Relaxed structures from a DFT study of these cases:
- an O vacancy with added S near the interface of amorphous Al2O3 on bixbyite In2O3(001)
- an O vacancy near the interface of amorphous Al2O3 on bixbyite In2O3(001)

They can include metastable forms and reference structures, such as a clean host or a free molecule. Learned potentials proposed many of the starting structures, and made any amorphous part.

A periodic cell (Al44In48O137S, charge +1, net moment 1 μB), relaxed in r2SCAN:
230
Lattice="10.1571 0 0 0 10.1571 0 0 0 26.5713" pbc="T T T"
O 6.489 4.049 0.137
O 2.001 4.535 0.297
O 3.901 9.506 0.345
In 2.703 7.807 0.954
In 7.896 2.723 1.113
In 0.106 4.979 1.098
In 7.622 7.785 1.14
In 0.234 9.871 1.064
In 5.315 0.602 1.24
In 2.721 2.792 1.253
In 5.375 5.458 1.273
O 9.328 1.269 2.085
O 1.217 6.462 2.135
O 6.321 9.118 2.127
O 4.215 4.055 2.232
O 4.022 6.813 2.329
O 1.73 9.191 2.404
O 3.675 1.346 2.543
O 8.747 4.158 2.478
O 6.815 6.369 2.527
O 9.087 8.687 2.465
O 6.517 1.762 2.622
O 1.373 3.652 2.683
In 7.828 0.136 3.315
In 2.667 5.262 3.308
In 0.477 7.77 3.641
In 9.977 2.688 3.679
In 5.524 7.78 3.662
In 4.919 2.683 3.759
In 2.665 0.16 3.984
In 7.786 5.233 4.057
O 1.34 1.697 4.815
O 6.437 3.688 4.82
O 9.1 6.817 4.798
O 3.994 8.724 4.752
O 8.736 1.275 4.855
O 3.648 4.14 4.898
O 1.72 6.356 4.874
O 6.786 9.199 4.852
O 6.304 6.442 5.23
O 1.24 9.108 5.197
O 4.09 1.335 5.271
O 9.19 4.032 5.256
In 0.133 0.481 6.196
In 2.67 2.7 6.203
In 7.757 2.691 6.213
In 5.205 4.899 6.224
In 0.14 5.588 6.209
In 2.652 7.773 6.202
In 7.737 7.775 6.199
In 5.209 9.956 6.199
O 6.318 1.351 7.16
O 1.247 4.038 7.173
O 4.079 6.433 7.186
O 9.167 9.106 7.173
O 3.615 9.192 7.532
O 1.692 1.265 7.558
O 9.087 1.704 7.611
O 6.766 4.113 7.552
O 8.698 6.349 7.551
O 1.309 6.813 7.646
O 6.385 8.729 7.627
O 4.001 3.655 7.657
In 7.733 0.15 8.375
In 2.662 5.232 8.396
In 0.464 2.679 8.709
In 5.538 2.688 8.748
In 4.83 7.774 8.739
In 9.902 7.766 8.758
In 2.619 0.128 9.077
In 7.722 5.236 9.08
O 9.075 3.636 9.808
O 6.76 1.264 9.901
O 3.975 1.69 9.881
O 1.694 4.09 9.922
O 6.362 6.807 9.877
O 1.276 8.729 9.899
O 8.671 9.202 9.943
O 3.591 6.358 9.953
O 1.176 1.325 10.329
O 6.334 4.054 10.31
O 9.116 6.425 10.339
O 4.029 9.112 10.295
In 7.747 2.675 11.232
In 0.14 4.861 11.186
In 5.157 0.477 11.259
In 2.628 2.633 11.271
In 5.189 5.589 11.278
In 2.635 7.79 11.285
In 7.649 7.801 11.288
In 0.065 9.959 11.308
O 4.067 4.008 12.107
O 6.212 9.103 12.225
O 1.171 6.395 12.301
O 9.105 1.329 12.413
O 6.353 1.757 12.549
O 8.797 4.103 12.519
O 1.306 3.591 12.668
O 6.672 6.396 12.738
O 3.946 6.825 12.688
O 9.055 8.711 12.664
O 1.643 9.168 12.683
O 3.532 1.242 12.775
In 2.643 5.194 13.332
In 7.579 0.068 13.421
In 4.809 2.666 13.731
In 9.97 2.687 13.848
In 0.441 7.729 13.808
In 8.083 5.436 13.912
In 5.296 7.642 14.1
In 2.503 0.097 14.284
O 3.533 3.958 14.751
O 8.915 7.008 14.92
O 6.88 8.825 14.884
S 6.905 3.563 14.966
O 5.662 1.189 15.093
O 0.994 1.44 15.104
O 2.035 6.345 15.148
O 4.029 9.044 15.083
O 9.437 4.222 15.246
O 8.59 0.814 15.298
O 1.075 8.914 15.493
O 4.965 6.099 15.628
Al 8.018 8.123 15.984
Al 10.125 0.151 16.147
Al 7.085 1.214 16.144
Al 3.23 5.084 16.139
Al 4.656 0.125 16.17
O 3.272 1.16 16.37
O 1.635 3.97 16.467
Al 5.882 4.899 16.465
Al 1.648 7.376 16.622
Al 1.872 2.158 16.744
Al 0.094 4.836 16.708
O 9.125 9.043 17.016
O 6.083 0.053 17.249
O 4.553 4.032 17.2
O 0.108 6.544 17.212
O 7.025 7.562 17.322
O 7.399 4.983 17.419
O 2.845 6.216 17.534
O 0.617 1.075 17.56
O 7.376 2.091 17.643
O 1.462 8.469 18.106
O 9.687 3.941 18.221
Al 7.95 3.555 18.374
Al 9.875 8.136 18.418
O 2.35 2.781 18.513
Al 7.565 6.366 18.481
O 4.269 8.719 18.452
Al 4.073 3.16 18.635
Al 5.918 8.314 18.558
Al 6.561 0.892 18.803
Al 2.887 5.851 19.225
Al 0.777 0.684 19.306
Al 0.936 3.572 19.298
Al 2.768 8.764 19.255
O 4.978 1.773 19.362
O 6.123 6.668 19.427
O 8.884 6.98 19.492
O 6.835 9.437 19.562
O 6.906 3.958 19.725
O 9.743 9.527 19.661
O 2.446 0.259 19.846
O 4.05 4.556 19.757
O 1.475 5.078 19.996
O 7.727 1.451 20.125
O 0.263 2.185 20.167
O 2.589 7.284 20.272
Al 6.007 5.42 20.719
Al 8.245 9.854 20.699
Al 3.978 1.006 20.81
Al 6.567 2.605 20.979
Al 8.626 6.844 21.317
Al 9.304 2.261 21.599
O 3.204 2.508 21.578
Al 3.88 4.288 21.592
O 4.556 6.145 21.578
Al 1.703 6.225 21.625
O 5.596 1.246 21.746
O 5.58 3.922 21.819
O 7.428 5.685 21.756
O 7.878 8.405 21.816
O 3.833 9.5 21.79
O 9.214 0.536 22.048
O 10.119 6.213 22.034
O 7.833 2.968 22.154
Al 4.063 7.703 22.222
O 0.184 3.417 22.486
O 2.427 4.729 22.478
Al 1.858 2.876 22.781
O 2.425 7.409 22.833
O 1.546 0.997 22.938
Al 7.031 4.243 23.146
Al 2.993 0.007 23.201
Al 0.066 0.102 23.422
Al 10.036 4.985 23.405
Al 6.965 8.348 23.393
Al 5.777 1.216 23.495
O 5.247 7.822 23.582
O 0.151 8.595 23.959
O 6.957 10.072 23.997
O 4.155 0.946 24.131
O 6.219 2.759 24.185
O 8.516 4.711 24.194
O 6.197 5.43 24.176
O 7.996 7.419 24.45
Al 1.796 7.734 24.539
O 1.699 3.233 24.561
O 0.933 5.909 24.557
O 2.53 9.381 24.657
O 9.549 1.102 24.784
Al 4.89 6.404 24.883
O 4.138 4.609 25.212
Al 2.37 4.934 25.216
Al 7.549 5.84 25.275
Al 7.981 0.406 25.385
Al 9.492 7.82 25.411
O 3.178 6.832 25.456
Al 0.522 2.315 25.56
Al 5.291 3.302 25.577
Al 3.264 0.507 25.747
O 6.065 6.756 26.301
O 0.92 8.108 26.327
O 8.655 9.194 26.314
O 4.249 2.046 26.434
O 1.635 1.222 26.511
O 6.979 1.207 26.522
O 9.628 3.264 26.556
O 8.838 6.38 26.553

A periodic cell (Al44In48O137S), relaxed in r2SCAN:
230
Lattice="10.1571 0 0 0 10.1571 0 0 0 26.5713" pbc="T T T"
O 1.591 1.078 -0.003
O 6.597 4.039 0.1
O 1.969 4.535 0.204
O 3.88 9.414 0.33
In 2.654 7.719 0.917
In 0.101 4.944 1.023
In 7.89 2.674 1.134
In 7.589 7.71 1.135
In 0.208 9.788 1.064
In 5.274 0.536 1.248
In 2.72 2.801 1.175
In 5.293 5.39 1.167
O 9.314 1.21 2.087
O 1.188 6.41 2.125
O 6.307 9.07 2.122
O 4.209 4.002 2.219
O 3.989 6.759 2.295
O 1.719 9.127 2.401
O 3.654 1.321 2.521
O 8.765 4.125 2.471
O 6.754 6.29 2.49
O 9.065 8.625 2.458
O 6.502 1.714 2.619
O 1.384 3.61 2.64
In 7.824 0.097 3.309
In 2.652 5.222 3.288
In 0.48 7.736 3.633
In 5.504 7.723 3.632
In 4.913 2.656 3.743
In 9.987 2.665 3.654
In 2.659 0.138 3.958
In 7.786 5.21 4.024
O 4.003 8.705 4.728
O 8.743 1.257 4.845
O 1.351 1.694 4.809
O 6.439 3.666 4.806
O 9.101 6.793 4.78
O 6.786 9.169 4.834
O 3.654 4.128 4.889
O 1.731 6.337 4.864
O 9.209 4.019 5.241
O 6.315 6.425 5.214
O 1.249 9.098 5.189
O 4.091 1.318 5.257
In 0.155 0.488 6.189
In 2.686 2.697 6.199
In 7.777 2.688 6.197
In 5.22 4.887 6.212
In 0.154 5.576 6.2
In 2.671 7.768 6.187
In 7.751 7.765 6.182
In 5.229 9.952 6.175
O 6.334 1.357 7.144
O 9.185 9.112 7.146
O 1.274 4.047 7.186
O 4.101 6.431 7.174
O 6.799 4.122 7.542
O 8.732 6.358 7.527
O 3.642 9.198 7.517
O 1.716 1.28 7.558
O 9.121 1.723 7.605
O 1.343 6.815 7.632
O 6.413 8.744 7.604
O 4.025 3.656 7.655
In 7.761 0.168 8.356
In 2.692 5.244 8.408
In 0.493 2.704 8.726
In 5.584 2.711 8.748
In 4.865 7.778 8.717
In 9.957 7.796 8.727
In 2.681 0.172 9.07
In 7.77 5.249 9.068
O 9.117 3.672 9.821
O 6.417 6.823 9.811
O 6.823 1.304 9.887
O 4.022 1.742 9.914
O 1.333 8.777 9.87
O 8.734 9.242 9.909
O 1.723 4.133 9.959
O 3.64 6.376 9.957
O 1.252 1.381 10.33
O 6.361 4.071 10.313
O 9.204 6.455 10.285
O 4.092 9.147 10.273
In 5.239 0.499 11.219
In 0.167 4.91 11.248
In 7.741 7.81 11.225
In 2.671 2.703 11.316
In 7.806 2.742 11.275
In 5.263 5.627 11.29
In 2.68 7.84 11.273
In 0.133 10.022 11.288
O 4.123 4.061 12.217
O 6.287 9.12 12.198
O 1.229 6.474 12.307
O 9.212 1.421 12.4
O 6.42 1.712 12.534
O 8.817 4.198 12.56
O 6.818 6.433 12.58
O 9.121 8.771 12.602
O 4.021 6.911 12.67
O 1.694 9.223 12.665
O 3.559 1.303 12.814
O 1.412 3.691 12.759
In 7.728 0.126 13.371
In 2.705 5.341 13.384
In 4.888 2.645 13.711
In 0.456 7.79 13.81
In 10.01 2.838 13.938
In 5.467 7.875 13.91
In 8.021 5.549 14.074
In 2.495 0.143 14.308
S 6.858 3.584 14.832
O 3.835 4.49 14.922
O 8.952 7.165 14.913
O 6.962 9.058 14.875
O 4.07 9.097 15.036
O 1.037 1.502 15.133
O 8.694 1.008 15.24
O 5.692 1.234 15.236
O 9.513 4.402 15.224
O 6.01 6.348 15.247
O 1.999 6.379 15.231
O 1.084 8.981 15.474
Al 5.378 4.867 15.817
Al 7.228 1.655 15.933
Al 7.978 8.195 15.971
Al 4.657 0.179 16.155
Al 10.136 0.21 16.153
O 3.265 1.221 16.378
Al 2.822 5.038 16.353
O 1.484 3.936 16.539
Al 1.627 7.425 16.677
Al 1.847 2.178 16.842
Al 9.944 4.857 16.891
O 9.104 9.129 16.995
O 4.548 4.158 17.182
O 0.125 6.596 17.305
O 7.061 7.635 17.345
O 7.989 4.92 17.393
O 5.643 9.965 17.545
O 0.576 1.13 17.602
O 7.363 2.023 17.628
O 2.933 6.301 17.606
O 1.415 8.63 18.023
Al 7.538 6.294 18.345
Al 9.817 8.153 18.396
Al 8.067 3.479 18.46
O 9.856 3.885 18.519
Al 5.886 8.368 18.505
O 2.43 2.811 18.576
Al 4.151 3.24 18.606
Al 6.508 0.837 18.779
O 4.183 8.188 18.942
O 6.002 6.474 19.189
Al 0.728 0.697 19.33
Al 3.731 6.405 19.308
Al 2.584 8.762 19.309
O 4.99 1.819 19.393
O 8.766 7.006 19.465
Al 1.126 3.552 19.568
O 6.811 9.396 19.609
O 6.862 3.905 19.656
O 4.185 4.599 19.721
O 9.725 9.521 19.691
O 2.439 0.279 19.8
O 7.687 1.432 20.082
O 2.166 7.258 20.121
O 0.317 2.131 20.309
Al 5.897 5.29 20.569
O 1.84 4.725 20.699
Al 8.204 9.859 20.709
Al 3.928 1.015 20.789
Al 6.494 2.578 20.924
O 4.398 6.385 21.172
Al 8.487 6.828 21.249
O 3.089 2.433 21.55
Al 3.625 4.222 21.521
Al 1.536 6.329 21.467
O 5.546 1.221 21.747
Al 9.323 2.277 21.697
O 7.248 5.706 21.678
O 5.441 3.939 21.772
O 7.84 8.4 21.831
O 3.737 9.483 21.781
O 9.986 6.171 21.966
O 9.121 0.544 22.097
O 7.795 3.017 22.073
Al 4.009 7.728 22.224
O 0.228 3.394 22.629
O 2.363 7.299 22.757
O 1.471 0.929 22.965
Al 1.915 2.8 22.958
Al 6.907 4.253 23.064
O 2.849 4.451 23.125
Al 2.922 10.134 23.199
Al 10.151 0.037 23.431
Al 9.939 4.984 23.385
Al 6.919 8.3 23.383
Al 5.71 1.178 23.492
O 5.201 7.758 23.542
O 0.104 8.522 23.939
O 6.875 10.019 24.015
O 4.086 0.903 24.127
O 8.408 4.689 24.131
O 6.159 2.729 24.152
O 6.092 5.391 24.152
O 7.937 7.356 24.439
O 0.882 5.833 24.503
Al 1.742 7.628 24.491
O 2.504 9.28 24.628
O 1.726 2.989 24.728
O 9.489 1.004 24.818
Al 4.852 6.378 24.91
Al 2.438 4.779 25.042
Al 7.474 5.759 25.272
Al 7.912 0.332 25.401
O 3.142 6.765 25.351
Al 9.438 7.746 25.394
Al 0.47 2.172 25.625
Al 5.348 3.228 25.629
O 4.231 4.605 25.604
Al 3.22 0.417 25.748
O 6.05 6.752 26.284
O 0.877 8.026 26.304
O 8.601 9.119 26.315
O 4.247 1.961 26.433
O 6.929 1.181 26.519
O 8.801 6.311 26.527
O 9.597 3.186 26.563

A periodic cell (Al44In48O137S), relaxed in r2SCAN:
230
Lattice="10.1571 0 0 0 10.1571 0 0 0 26.5713" pbc="T T T"
O 6.5 4.037 0.125
O 1.976 4.531 0.276
O 3.889 9.479 0.349
In 2.684 7.775 0.947
In 7.886 2.699 1.111
In 0.091 4.967 1.076
In 7.607 7.757 1.136
In 0.219 9.837 1.06
In 5.301 0.579 1.244
In 2.712 2.792 1.234
In 5.349 5.436 1.248
O 9.318 1.243 2.082
O 1.202 6.44 2.136
O 6.312 9.097 2.13
O 4.208 4.035 2.227
O 4.009 6.792 2.328
O 1.722 9.168 2.405
O 3.665 1.336 2.54
O 8.745 4.137 2.474
O 6.796 6.339 2.518
O 9.077 8.659 2.465
O 6.51 1.742 2.62
O 1.371 3.634 2.677
In 7.824 0.115 3.317
In 2.658 5.243 3.309
In 0.476 7.754 3.645
In 9.976 2.669 3.675
In 5.52 7.755 3.663
In 4.915 2.669 3.758
In 2.665 0.144 3.981
In 7.787 5.216 4.052
O 1.344 1.685 4.814
O 6.44 3.669 4.82
O 9.101 6.799 4.798
O 3.998 8.709 4.75
O 8.739 1.259 4.853
O 3.653 4.127 4.897
O 1.725 6.344 4.876
O 6.788 9.178 4.853
O 6.311 6.424 5.229
O 1.246 9.094 5.199
O 4.095 1.318 5.269
O 9.195 4.018 5.253
In 0.142 0.471 6.203
In 2.679 2.685 6.209
In 7.765 2.677 6.22
In 5.215 4.882 6.231
In 0.146 5.572 6.216
In 2.662 7.761 6.21
In 7.745 7.759 6.208
In 5.218 9.943 6.207
O 6.33 1.338 7.165
O 1.262 4.028 7.17
O 4.097 6.424 7.189
O 9.176 9.094 7.173
O 3.631 9.179 7.536
O 1.708 1.252 7.557
O 9.102 1.694 7.611
O 6.783 4.105 7.557
O 8.712 6.338 7.554
O 1.322 6.801 7.645
O 6.398 8.717 7.632
O 4.019 3.642 7.657
In 7.747 0.141 8.393
In 2.684 5.228 8.404
In 0.48 2.67 8.719
In 5.561 2.684 8.767
In 4.853 7.761 8.761
In 9.924 7.762 8.767
In 2.646 0.124 9.088
In 7.746 5.224 9.096
O 9.093 3.627 9.812
O 6.784 1.264 9.912
O 4.003 1.686 9.887
O 1.715 4.087 9.91
O 6.394 6.798 9.893
O 1.305 8.722 9.896
O 8.698 9.193 9.945
O 3.621 6.352 9.962
O 1.213 1.324 10.325
O 6.357 4.048 10.323
O 9.153 6.419 10.337
O 4.06 9.114 10.301
In 0.172 4.856 11.196
In 5.184 0.478 11.29
In 2.665 2.644 11.276
In 7.765 2.673 11.271
In 5.236 5.588 11.324
In 2.669 7.789 11.3
In 7.69 7.787 11.315
In 0.097 9.965 11.317
O 4.089 4.015 12.119
O 6.246 9.09 12.226
O 1.197 6.406 12.322
O 9.144 1.341 12.4
O 8.827 4.112 12.519
O 6.373 1.735 12.591
O 1.336 3.602 12.64
O 3.988 6.828 12.699
O 9.098 8.721 12.669
O 1.688 9.182 12.67
O 3.568 1.25 12.78
O 6.75 6.394 12.768
In 7.614 0.069 13.426
In 2.659 5.213 13.365
In 4.785 2.682 13.786
In 0.499 7.758 13.842
In 10.018 2.725 13.869
In 8.228 5.459 13.966
In 5.353 7.647 14.113
In 2.532 0.115 14.295
S 6.758 3.757 14.834
O 3.498 4 14.772
O 8.967 7.085 14.945
O 6.917 8.875 14.898
O 4.092 9.086 15.037
O 1.074 1.5 15.099
O 8.702 1 15.224
O 5.808 1.201 15.216
O 9.586 4.305 15.228
O 2.058 6.387 15.196
O 1.103 8.989 15.471
O 4.979 6.182 15.686
Al 7.288 1.801 15.87
Al 8.05 8.185 15.998
Al 0.02 0.218 16.133
Al 4.74 0.154 16.13
Al 3.242 5.082 16.21
O 3.34 1.201 16.298
Al 5.923 4.985 16.496
O 1.709 3.999 16.582
Al 1.951 2.198 16.738
Al 0.171 4.864 16.72
Al 1.719 7.361 16.693
O 9.153 9.128 17.007
O 4.619 4.022 17.145
O 0.138 6.589 17.248
O 7.063 7.561 17.301
O 7.476 4.944 17.414
O 0.652 1.153 17.54
O 7.356 2.035 17.599
O 2.871 6.205 17.63
O 5.602 9.899 17.591
O 1.517 8.58 18.036
O 9.762 3.993 18.287
Al 8.016 3.508 18.395
Al 7.681 6.377 18.427
Al 9.935 8.188 18.409
O 2.452 2.731 18.549
Al 4.155 3.179 18.59
Al 5.866 8.284 18.567
Al 6.534 0.797 18.759
O 4.173 8.022 19.03
Al 0.809 0.77 19.278
Al 1.096 3.631 19.323
O 5.035 1.806 19.402
Al 3.332 6.226 19.391
O 6.248 6.589 19.373
Al 2.634 8.752 19.387
O 8.947 7.016 19.491
O 6.887 9.367 19.571
O 9.805 9.584 19.643
O 6.949 3.899 19.715
O 4.296 4.573 19.661
O 2.488 0.299 19.805
O 7.716 1.418 20.083
O 0.295 2.248 20.167
O 1.88 4.927 20.225
O 2.11 7.357 20.312
Al 5.965 5.32 20.58
Al 8.277 9.844 20.67
Al 3.954 1.032 20.795
Al 6.512 2.567 20.925
O 4.311 6.271 21.22
Al 8.59 6.809 21.286
Al 3.726 4.267 21.435
O 3.134 2.503 21.534
Al 9.288 2.286 21.576
Al 1.675 6.185 21.641
O 7.327 5.694 21.725
O 5.555 1.233 21.754
O 5.479 3.958 21.789
O 7.92 8.394 21.819
O 3.767 9.506 21.788
O 9.202 0.557 22.034
O 10.07 6.129 22.021
O 7.783 2.968 22.109
Al 4.012 7.73 22.196
O 0.172 3.398 22.529
O 2.507 4.7 22.683
Al 1.856 2.876 22.822
O 2.421 7.365 22.869
O 1.523 0.99 22.955
Al 6.955 4.253 23.082
Al 2.96 0.005 23.213
Al 0.036 0.092 23.408
Al 9.977 4.963 23.416
Al 6.96 8.311 23.355
Al 5.754 1.198 23.494
O 5.237 7.755 23.499
O 0.129 8.582 23.956
O 6.924 10.035 23.991
O 4.135 0.925 24.139
O 6.184 2.746 24.169
O 8.447 4.685 24.172
O 6.138 5.407 24.166
O 7.966 7.384 24.441
Al 1.773 7.718 24.542
O 1.694 3.168 24.608
O 0.872 5.887 24.574
O 2.509 9.365 24.666
O 9.521 1.065 24.792
Al 4.85 6.378 24.889
Al 2.349 4.889 25.164
O 4.132 4.603 25.316
Al 7.503 5.803 25.264
Al 7.952 0.364 25.38
Al 9.467 7.779 25.395
O 3.152 6.824 25.452
Al 0.496 2.267 25.573
Al 5.288 3.283 25.579
Al 3.248 0.485 25.756
O 6.038 6.747 26.29
O 0.893 8.083 26.328
O 8.628 9.155 26.31
O 4.241 2.022 26.438
O 1.615 1.185 26.532
O 6.961 1.182 26.517
O 8.806 6.347 26.545
O 9.609 3.236 26.553

A periodic cell (Al44In48O137S, charge +1, net moment 1 μB), relaxed in r2SCAN:
230
Lattice="10.1571 0 0 0 10.1571 0 0 0 26.5713" pbc="T T T"
O 1.589 1.081 0.001
O 6.6 4.05 0.097
O 1.971 4.541 0.209
O 3.879 9.42 0.331
In 2.655 7.728 0.919
In 0.101 4.953 1.023
In 7.889 2.684 1.134
In 7.588 7.719 1.135
In 0.207 9.796 1.066
In 5.274 0.543 1.247
In 2.719 2.807 1.178
In 5.294 5.397 1.168
O 9.313 1.219 2.09
O 1.187 6.419 2.126
O 6.307 9.08 2.123
O 4.209 4.01 2.22
O 3.988 6.767 2.298
O 1.717 9.135 2.403
O 3.654 1.329 2.523
O 8.765 4.134 2.473
O 6.752 6.301 2.492
O 9.063 8.635 2.459
O 6.501 1.725 2.62
O 1.386 3.617 2.643
In 7.824 0.108 3.305
In 2.651 5.232 3.283
In 0.478 7.746 3.628
In 5.5 7.734 3.627
In 4.913 2.667 3.739
In 9.985 2.675 3.65
In 2.655 0.149 3.954
In 7.785 5.222 4.019
O 4.002 8.719 4.729
O 8.739 1.268 4.85
O 1.347 1.706 4.813
O 6.436 3.68 4.809
O 9.099 6.805 4.781
O 6.784 9.185 4.833
O 3.651 4.141 4.891
O 1.729 6.346 4.864
O 9.207 4.031 5.242
O 6.313 6.44 5.216
O 1.246 9.11 5.191
O 4.088 1.334 5.26
In 0.151 0.502 6.184
In 2.682 2.711 6.192
In 7.776 2.702 6.189
In 5.216 4.902 6.203
In 0.153 5.587 6.189
In 2.668 7.781 6.175
In 7.748 7.781 6.172
In 5.228 9.968 6.163
O 9.181 9.129 7.147
O 6.328 1.374 7.151
O 1.266 4.059 7.194
O 4.096 6.444 7.173
O 6.796 4.133 7.544
O 8.734 6.375 7.527
O 3.637 9.214 7.515
O 1.71 1.296 7.564
O 9.114 1.742 7.614
O 1.343 6.827 7.63
O 6.413 8.765 7.601
O 4.019 3.672 7.658
In 7.754 0.189 8.344
In 2.685 5.256 8.394
In 0.49 2.718 8.723
In 5.579 2.725 8.734
In 4.856 7.803 8.694
In 9.957 7.809 8.707
In 2.681 0.188 9.061
In 7.769 5.264 9.051
O 9.121 3.692 9.843
O 6.405 6.839 9.784
O 6.816 1.316 9.904
O 4.019 1.764 9.919
O 1.328 8.788 9.864
O 8.73 9.265 9.9
O 1.725 4.152 9.974
O 3.626 6.393 9.952
O 1.25 1.397 10.34
O 6.362 4.088 10.312
O 9.196 6.475 10.29
O 4.089 9.165 10.278
In 5.225 0.531 11.224
In 0.168 4.933 11.241
In 5.236 5.643 11.24
In 7.721 7.846 11.174
In 2.67 2.716 11.312
In 7.797 2.757 11.257
In 2.676 7.852 11.259
In 0.129 10.024 11.261
O 4.137 4.074 12.222
O 6.282 9.157 12.199
O 1.235 6.474 12.319
O 9.197 1.42 12.382
O 6.78 6.471 12.519
O 6.423 1.765 12.568
O 8.829 4.208 12.598
O 9.104 8.773 12.591
O 4.013 6.924 12.671
O 1.682 9.234 12.652
O 3.573 1.321 12.822
O 1.416 3.696 12.787
In 7.727 0.125 13.361
In 2.728 5.345 13.39
In 4.896 2.679 13.721
In 0.437 7.801 13.777
In 10.024 2.764 13.886
In 5.463 7.889 13.885
In 7.942 5.581 13.977
In 2.504 0.134 14.286
O 3.908 4.426 14.908
O 8.962 7.086 14.899
O 6.971 9.035 14.874
S 7.04 3.538 14.979
O 4.097 9.122 15.022
O 1.033 1.467 15.121
O 8.71 0.928 15.236
O 5.7 1.292 15.238
O 2.054 6.319 15.239
O 6.061 6.277 15.165
O 9.397 4.215 15.328
O 1.099 8.933 15.458
Al 5.432 4.831 15.84
Al 7.26 1.517 15.994
Al 7.986 8.142 15.96
Al 4.653 0.207 16.15
Al 10.156 0.152 16.154
O 3.261 1.236 16.367
Al 2.847 4.991 16.358
O 1.433 3.929 16.473
Al 1.639 7.372 16.68
Al 1.823 2.163 16.834
Al 9.907 4.832 16.981
O 9.108 9.075 16.983
O 4.552 4.145 17.184
O 0.125 6.56 17.298
O 7.04 7.589 17.318
O 7.998 4.899 17.444
O 5.691 9.977 17.5
O 0.572 1.101 17.595
O 2.93 6.254 17.615
O 7.394 1.983 17.657
O 1.414 8.597 18.008
Al 7.529 6.284 18.372
Al 9.823 8.135 18.405
O 2.412 2.848 18.533
Al 8.068 3.439 18.51
Al 5.887 8.361 18.483
Al 4.148 3.231 18.619
O 9.861 3.86 18.558
Al 6.497 0.829 18.804
O 4.179 8.188 18.893
O 5.988 6.464 19.189
Al 0.717 0.686 19.337
Al 3.736 6.4 19.317
Al 2.585 8.757 19.296
O 4.963 1.788 19.374
O 8.766 7 19.466
Al 1.138 3.54 19.607
O 6.807 9.381 19.596
O 6.84 3.884 19.664
O 4.185 4.59 19.729
O 9.717 9.51 19.682
O 2.432 0.276 19.778
O 7.673 1.424 20.099
O 2.174 7.259 20.117
O 0.317 2.115 20.319
Al 5.892 5.288 20.584
O 1.847 4.732 20.705
Al 8.2 9.851 20.718
Al 3.92 1.005 20.794
Al 6.498 2.577 20.956
O 4.402 6.394 21.166
Al 8.49 6.827 21.262
O 3.077 2.433 21.528
Al 3.626 4.214 21.532
Al 1.541 6.337 21.474
O 5.537 1.224 21.748
Al 9.334 2.269 21.724
O 7.255 5.698 21.669
O 5.44 3.938 21.784
O 7.833 8.397 21.829
O 3.729 9.486 21.773
O 9.991 6.172 21.966
O 9.126 0.533 22.098
O 7.805 3.015 22.085
Al 4.012 7.731 22.229
O 0.239 3.399 22.628
O 2.368 7.303 22.758
O 1.471 0.931 22.961
Al 1.921 2.797 22.97
Al 6.912 4.249 23.083
O 2.858 4.44 23.129
Al 2.919 10.13 23.202
Al 10.156 0.034 23.439
Al 9.945 4.985 23.392
Al 6.918 8.305 23.392
Al 5.705 1.18 23.5
O 5.201 7.765 23.542
O 0.106 8.518 23.938
O 6.875 10.025 24.015
O 4.078 0.91 24.122
O 8.412 4.691 24.136
O 6.158 2.733 24.153
O 6.096 5.4 24.151
O 7.939 7.359 24.439
O 0.892 5.832 24.502
Al 1.743 7.628 24.499
O 2.501 9.283 24.631
O 1.725 2.99 24.735
O 9.489 1.011 24.815
Al 4.853 6.38 24.916
Al 2.442 4.782 25.05
Al 7.475 5.763 25.28
Al 7.912 0.341 25.402
O 3.145 6.769 25.354
Al 9.437 7.753 25.399
Al 0.468 2.177 25.632
Al 5.35 3.231 25.635
O 4.234 4.61 25.605
Al 3.215 0.422 25.752
O 6.052 6.758 26.285
O 0.877 8.028 26.304
O 8.602 9.128 26.315
O 4.245 1.966 26.432
O 6.925 1.193 26.516
O 8.802 6.319 26.529
O 9.597 3.193 26.565
